Relaxed structures from a DFT study of a free-standing (100) film of 4 cation layers cut from antipolar orthorhombic (Pbca) ZrO2; indexed on a 10.1 × 5.3 × 5.1 Å cell, bare

They can include metastable forms, forms that only their symmetry keeps from distorting, and reference structures, such as a clean host or a free molecule. Many lattices were held, and may come from another functional. Learned potentials proposed many of the starting structures, and made any amorphous part.

A film (16 O and 8 Zr atoms), relaxed in r2SCAN+rVV10:
24
Lattice="5.0853 0 0 0 5.2627 0 0 0 23.2" pbc="T T F"
O 2.085 3.471 6.976
O 4.627 4.463 6.977
Zr 3.745 2.995 7.969
Zr 1.202 4.938 7.97
O 2.511 1.233 8.793
O 5.054 1.437 8.793
O 0.028 3.946 9.403
O 2.571 3.986 9.404
Zr 3.815 0.258 10.24
Zr 1.272 2.41 10.24
O 0.648 0.673 11.183
O 3.191 1.997 11.183
O 0.648 3.304 12.017
O 3.19 4.628 12.017
Zr 3.815 2.89 12.96
Zr 1.272 5.042 12.961
O 0.028 1.315 13.797
O 2.57 1.355 13.797
O 2.51 3.864 14.407
O 5.053 4.069 14.407
Zr 3.745 0.364 15.231
Zr 1.202 2.307 15.231
O 2.084 0.839 16.224
O 4.626 1.833 16.223

A film (16 O and 8 Zr atoms), relaxed in r2SCAN+rVV10:
24
Lattice="5.0853 0 0 0 5.2627 0 0 0 23.3" pbc="T T F"
O 2.1 3.423 7.011
O 4.642 4.414 7.011
Zr 3.76 2.947 8.004
Zr 1.217 4.89 8.005
O 2.527 1.184 8.828
O 5.069 1.39 8.829
O 0.043 3.9 9.438
O 2.586 3.937 9.438
Zr 3.828 0.213 10.274
Zr 1.286 2.364 10.275
O 0.661 0.626 11.221
O 3.204 1.949 11.222
O 0.653 3.253 12.048
O 3.195 4.586 12.047
Zr 3.819 2.847 13
Zr 1.276 4.994 13
O 2.491 1.309 13.832
O 5.034 1.269 13.832
O 0.037 3.91 14.454
O 2.58 3.93 14.454
Zr 3.861 0.311 15.275
Zr 1.318 2.268 15.275
O 0.388 0.834 16.289
O 2.93 1.743 16.289
